Relaxed structures from a DFT study of amorphous Ni2Al3; melt-quenched

They can include metastable forms, forms that only their symmetry keeps from distorting, and reference structures, such as a clean host or a free molecule. Many lattices were held, and may come from another functional. Learned potentials proposed many of the starting structures, and made any amorphous part.

A cell of the glass (84 Al and 56 Ni atoms), relaxed in PBEsol with its volume free:
140
Lattice="12.2613 0 0 0 12.2613 0 0 0 12.2613" pbc="T T T"
Al 3.927 5.661 0.008
Ni 0.037 1.52 0.097
Ni 2.163 3.075 0.059
Ni 5.828 10.485 0.144
Al 4.76 8.372 0.182
Ni 7.736 8.818 0.18
Al 5.951 0.673 0.35
Ni 9.815 10.659 0.3
Ni 8.589 1.092 0.356
Al 10.184 2.884 0.402
Ni 12.171 4.161 0.426
Ni 6.443 4.935 0.531
Al 4.845 3.182 0.603
Ni 1.51 6.033 0.614
Al 1.75 8.435 0.641
Al 8.781 5.348 0.739
Al 2.151 0.828 1.133
Al 11.291 6.327 1.141
Ni 1.744 10.61 1.304
Al 10.551 0.345 1.515
Al 11.55 9.594 1.565
Al 6.659 6.838 1.798
Ni 4.155 1.535 2.134
Al 7.964 11.878 2.093
Al 0.051 2.51 2.23
Al 6.586 9.506 2.23
Ni 6.658 1.861 2.303
Al 2.657 3.494 2.333
Ni 4.621 5.197 2.311
Al 9.243 7.813 2.286
Al 3.755 9.749 2.256
Ni 10.192 4.327 2.362
Al 2.867 6.822 2.418
Ni 0.35 12.208 2.426
Ni 0.563 7.601 2.479
Al 7.249 4.155 2.604
Al 9.026 2.155 2.775
Al 0.488 5.14 2.81
Ni 4.906 7.804 2.928
Al 5.33 11.904 2.961
Ni 9.035 9.998 3.061
Ni 2.782 11.727 3.245
Ni 10.833 6.412 3.661
Al 1.179 9.876 3.68
Al 4.997 3.302 3.757
Ni 11.174 8.817 3.779
Al 10.97 11.203 3.835
Ni 7.293 7.878 3.881
Ni 11.095 1.486 3.997
Ni 1.005 3.341 4.298
Al 8.592 5.661 4.325
Ni 5.097 9.902 4.309
Ni 8.978 0.167 4.392
Al 2.772 5.052 4.441
Al 5.715 5.982 4.351
Al 1.132 0.832 4.529
Al 3.801 1.085 4.576
Al 6.882 1.404 4.619
Al 10.917 4.016 4.634
Al 7.37 10.529 4.622
Al 0.684 7.21 4.788
Al 3.504 8.016 4.806
Al 9.227 8.331 5.111
Al 3.153 10.778 5.475
Al 9.476 2.156 5.698
Ni 5.487 11.994 5.765
Al 6.126 8.374 5.871
Ni 9.714 10.516 5.882
Ni 4.364 4.389 5.958
Al 10.557 6.286 6.117
Ni 1.747 8.91 6.132
Al 11.777 9.452 6.087
Al 11.189 0.204 6.196
Al 2.418 2.696 6.236
Ni 12.186 2.321 6.26
Al 0.646 4.783 6.346
Al 6.739 4.445 6.355
Ni 2.446 6.446 6.351
Ni 9.083 4.377 6.476
Ni 7.925 6.768 6.581
Al 7.973 12.014 6.626
Al 5.115 2.222 6.734
Ni 7.503 2.224 6.839
Al 4.739 6.442 7.039
Ni 3.99 8.864 7.063
Ni 0.223 7.217 7.191
Ni 10.172 8.258 7.475
Al 3.89 0.076 7.629
Al 5.809 10.461 7.639
Al 8.131 9.189 7.664
Al 1.222 0.8 7.862
Al 1.982 10.432 7.921
Al 10.673 3.392 7.976
Al 2.807 4.715 8.042
Ni 6.283 0.503 8.141
Al 10.34 11.125 8.21
Ni 5.125 4.17 8.334
Ni 5.979 8.114 8.332
Al 8.892 1.19 8.535
Ni 3.211 2.185 8.487
Ni 0.882 3.305 8.459
Al 9.386 5.77 8.451
Al 2.259 7.599 8.474
Ni 11.264 1.202 8.671
Al 6.8 5.921 8.748
Al 12.211 5.564 8.79
Al 12.053 9.064 8.819
Al 7.585 3.44 8.94
Ni 7.956 11.187 9.048
Ni 0.24 11.374 9.53
Ni 8.285 7.606 9.602
Al 4.075 9.302 9.575
Al 5.394 2.096 9.707
Al 4.41 6.333 9.719
Ni 10.753 7.282 9.675
Ni 2.993 11.653 9.786
Al 9.477 9.651 10.179
Al 5.423 11.762 10.206
Ni 9.472 2.726 10.324
Al 6.694 9.314 10.295
Ni 7.401 1.103 10.38
Al 3.566 3.574 10.41
Al 1.649 1.264 10.485
Al 11.849 2.868 10.471
Ni 5.77 4.532 10.613
Ni 8.278 5.078 10.612
Al 1.699 9.814 10.699
Al 10.289 0.399 10.85
Al 1.419 4.824 10.829
Al 0.453 7.245 10.94
Al 10.603 5.147 10.955
Ni 2.867 7.561 10.968
Ni 11.583 9.334 11.259
Al 6.84 6.796 11.351
Ni 3.847 1.304 11.503
Al 7.847 11.313 11.532
Al 7.47 3.041 11.791
Al 9.713 7.679 11.782
Al 3.601 11.193 12.149
Al 0.094 11.459 12.078

A cell of the glass (84 Al and 56 Ni atoms), relaxed in PBEsol with its volume free:
140
Lattice="12.2718 0 0 0 12.2718 0 0 0 12.2718" pbc="T T T"
Ni 7.356 0.475 0.15
Ni 1.323 1.473 0.196
Al 5.3 11.563 0.364
Ni 7.397 4.605 0.596
Al 3.249 5.245 0.804
Ni 5.338 1.646 0.988
Ni 11.297 4.334 1.002
Ni 9.511 6.351 1.018
Ni 7.344 10.314 1.054
Ni 10.981 10.601 1.079
Ni 5.45 6.327 1.154
Ni 3.253 7.835 1.248
Al 2.939 10.368 1.203
Ni 9.474 0.389 1.428
Al 11.28 1.967 1.424
Al 1.121 6.898 1.541
Al 5.431 8.835 1.49
Al 7.694 2.322 1.592
Ni 0.855 9.322 1.633
Al 0.7 11.858 1.581
Ni 3.134 2.88 1.655
Al 5.345 3.927 1.737
Al 10.775 8.289 1.676
Ni 3.326 0.433 1.76
Al 1.126 4.11 1.988
Al 8.006 8.14 1.975
Al 9.315 4.296 2.258
Al 7.191 12.183 2.596
Al 7.115 5.745 2.751
Al 9.298 10.593 2.829
Al 1.28 1.668 2.853
Al 11.404 5.8 2.909
Al 4.683 11.215 3.192
Al 4.253 6.703 3.265
Al 5.483 1.903 3.381
Al 2.445 8.815 3.425
Ni 6.83 9.844 3.401
Ni 2.142 11.244 3.393
Ni 11.288 0.338 3.483
Al 9.399 1.819 3.509
Ni 11.632 3.239 3.453
Ni 0.089 7.894 3.507
Al 12.003 10.286 3.498
Ni 9.218 6.648 3.568
Ni 7.566 3.39 3.8
Al 3.141 3.677 3.849
Ni 5.377 4.642 4.055
Al 1.634 6.15 4.238
Al 3.225 0.908 4.327
Al 10.134 4.593 4.81
Al 7.653 8.004 4.842
Ni 7.333 1.043 4.866
Al 10.396 8.467 4.913
Al 5.121 9.104 4.87
Ni 1.419 2.329 5.13
Al 7.603 5.235 5.322
Al 0.837 12.197 5.291
Al 9.609 0.029 5.414
Ni 11.791 6.395 5.401
Ni 3.211 7.676 5.392
Al 3.033 10.663 5.523
Al 11.336 2.107 5.593
Al 7.278 10.804 5.588
Al 0.786 8.732 5.721
Ni 11.292 10.555 5.733
Al 5.907 3.095 5.809
Ni 3.181 4.914 5.794
Al 5.198 6.284 5.766
Al 0.511 4.322 5.93
Al 5.255 0.468 6
Al 8.531 2.844 6.105
Ni 9.447 6.642 6.097
Al 3.24 2.312 6.622
Al 1.679 6.356 7.037
Ni 7.177 6.817 6.954
Ni 5.02 10.585 6.998
Ni 10.163 4.411 7.131
Ni 1.186 10.742 7.306
Ni 9.263 10.879 7.279
Al 7.709 0.677 7.37
Al 5.726 8.413 7.402
Al 8.86 8.535 7.428
Al 11.528 12.229 7.425
Ni 9.94 1.616 7.517
Ni 7.034 4.324 7.617
Al 3.157 9.097 7.609
Ni 1.234 1.302 7.7
Al 4.488 4.309 7.769
Ni 3.94 6.66 7.758
Al 11.265 6.747 7.756
Ni 1.987 3.956 7.99
Ni 0.928 8.378 8.024
Al 3.15 12.099 8.043
Al 11.233 9.649 8.248
Al 11.845 3.243 8.271
Ni 5.595 0.318 8.406
Al 7.118 10.428 8.375
Al 8.667 5.886 8.452
Al 6.117 2.576 8.942
Ni 3.703 2.182 9.026
Al 9.127 3.174 9.069
Al 5.925 6.187 9.092
Ni 7.451 7.991 9.336
Al 9.753 12.053 9.339
Al 2.499 7.439 9.533
Ni 4.747 8.467 9.499
Al 0.746 11.724 9.535
Ni 11.44 1.345 9.601
Ni 10.617 5.191 9.614
Al 0.717 5.202 9.687
Ni 9.136 9.812 9.72
Ni 2.44 10.048 9.72
Al 4.757 10.87 9.725
Al 1.501 2.251 9.961
Ni 12.239 7.528 10.01
Al 7.221 0.109 10.142
Al 3.203 4.688 10.115
Ni 7.445 4.5 10.153
Al 9.808 7.494 10.19
Ni 5.122 0.937 10.775
Al 6.747 9.413 11.13
Al 11.621 3.203 11.156
Al 11.285 9.521 11.183
Al 2.946 12.149 11.287
Al 5.48 4.883 11.429
Al 9.35 1.597 11.498
Al 6.756 2.609 11.501
Ni 1.823 6.349 11.53
Al 4.356 7.256 11.476
Al 9.394 4.528 11.649
Al 11.518 0.178 11.702
Al 3.634 2.51 11.677
Al 7.498 6.735 11.711
Al 1.68 8.678 11.668
Ni 4.221 9.626 11.656
Al 11.566 6.188 11.831
Ni 0.986 10.874 11.781
Ni 1.543 3.895 11.864
Al 9.048 11.057 11.861
Ni 9.02 8.661 12.106

A cell of the glass (84 Al and 56 Ni atoms), relaxed in PBEsol with its volume free:
140
Lattice="12.2902 0 0 0 12.2902 0 0 0 12.2902" pbc="T T T"
Al 10.55 5.003 0.083
Ni 10.252 7.44 0.131
Al 6.216 10.016 0.102
Al 1.991 6.567 0.205
Ni 3.173 4.449 0.297
Al 5.887 7.115 0.32
Ni 4.457 2.049 0.382
Al 5.749 4.305 0.393
Al 0.764 4.166 0.527
Al 1.958 1.534 0.583
Al 3.825 8.735 0.623
Al 0.025 8.822 0.684
Al 9.342 1.928 0.831
Al 8.375 11.663 0.922
Ni 6.147 0.115 1.085
Ni 0.35 11.271 1.088
Ni 10.226 10.044 1.162
Ni 12.156 6.387 1.337
Al 8.339 8.432 1.336
Ni 11.912 1.37 1.661
Ni 11.016 3.779 1.999
Al 8.373 4.086 1.99
Ni 4.672 10.598 1.968
Al 4.159 6.21 2.116
Al 2.272 10.326 2.081
Al 6.501 2.16 2.157
Al 3.662 3.328 2.283
Ni 9.579 6.068 2.251
Al 3.979 0.596 2.404
Ni 1.938 5.164 2.458
Al 7.074 6.313 2.592
Al 10.641 8.107 2.614
Al 1.443 7.591 2.721
Al 10.789 11.827 2.692
Ni 0.037 9.79 2.935
Al 0.817 2.937 3.006
Al 1.083 0.199 3.121
Ni 8.363 0.645 3.108
Ni 3.61 8.566 3.052
Ni 5.914 4.296 3.173
Al 6.005 8.906 3.184
Al 8.848 10.292 3.239
Al 6.327 11.674 3.346
Al 10.348 2.023 3.467
Al 11.973 5.412 3.559
Ni 8.238 8.052 3.698
Ni 2.717 1.849 4.031
Ni 9.783 4.276 4.067
Ni 5.323 6.625 4.248
Al 3.909 10.732 4.264
Al 4.961 2.477 4.423
Al 3.602 4.953 4.43
Ni 12.05 7.806 4.487
Al 7.675 3.199 4.607
Al 1.625 9.422 4.709
Ni 7.617 5.669 4.846
Al 9.851 6.603 4.834
Ni 1.416 4.15 4.916
Al 11.09 9.992 4.9
Ni 7.356 10.249 4.978
Ni 9.514 11.77 5.085
Ni 1.803 11.904 5.238
Al 3.894 8.197 5.336
Al 1.633 6.578 5.362
Al 7.346 0.538 5.611
Al 6.744 7.919 5.63
Al 11.686 0.328 5.652
Ni 9.459 1.927 5.652
Al 11.389 3.362 5.773
Al 3.914 0.54 5.946
Ni 9.244 8.774 5.946
Al 5.768 4.667 6.032
Ni 11.81 5.709 5.962
Al 1.556 1.994 6.084
Ni 3.51 3.404 6.307
Ni 9.24 4.546 6.396
Ni 5.744 2.13 6.534
Al 5.726 10.559 6.569
Ni 3.882 6.211 6.666
Ni 3.375 10.469 6.669
Al 11.59 8.004 6.785
Ni 1.976 8.34 7.006
Al 0.833 10.56 6.95
Al 8.53 6.677 7.126
Ni 10.735 10.699 7.103
Al 1.357 4.684 7.239
Al 8.299 10.701 7.171
Al 7.792 2.851 7.308
Ni 2.089 0.227 7.751
Al 9.634 0.567 7.801
Ni 6.947 8.669 7.839
Al 4.461 8.619 7.855
Al 12.169 1.884 8.034
Ni 10.045 2.878 7.999
Al 10.926 5.018 8.05
Al 4.054 1.871 8.162
Al 6.023 6.367 8.216
Al 3.885 4.531 8.378
Al 9.629 8.798 8.403
Al 6.62 0.682 8.458
Ni 0.258 6.607 8.53
Ni 1.993 2.865 8.607
Al 2.644 6.867 8.75
Ni 12.079 9.255 8.737
Al 4.435 11.481 8.786
Al 2.268 9.773 9.033
Al 8.345 4.808 9.17
Al 0.049 11.68 9.187
Ni 8.174 7.169 9.44
Ni 10.038 10.926 9.44
Ni 8.158 2.281 9.611
Al 7.536 10.029 9.733
Al 6.06 3.472 9.768
Ni 10.775 1.126 9.907
Al 2.473 0.571 10.047
Al 1.27 4.935 10.01
Al 10.482 6.701 10.068
Ni 4.849 1.262 10.245
Al 5.571 8.169 10.185
Al 10.21 3.398 10.287
Al 8.573 0.109 10.469
Al 0.605 2.429 10.454
Al 0.61 7.935 10.51
Ni 6.451 5.763 10.618
Al 3.407 3.103 10.68
Ni 4.137 10.143 10.698
Ni 6.273 11.738 10.747
Al 4.068 5.825 10.836
Ni 3.01 8.045 10.817
Ni 11.931 10.179 11.076
Al 9.699 9.363 11.172
Ni 0.584 0.321 11.399
Ni 7.591 8.246 11.458
Al 1.906 10.491 11.629
Al 6.77 1.705 11.684
Ni 8.086 3.727 11.704
Al 10.71 12.093 12.033
Ni 11.369 2.649 12.092
Al 8.269 6.066 12.132
Al 4.193 11.995 12.125
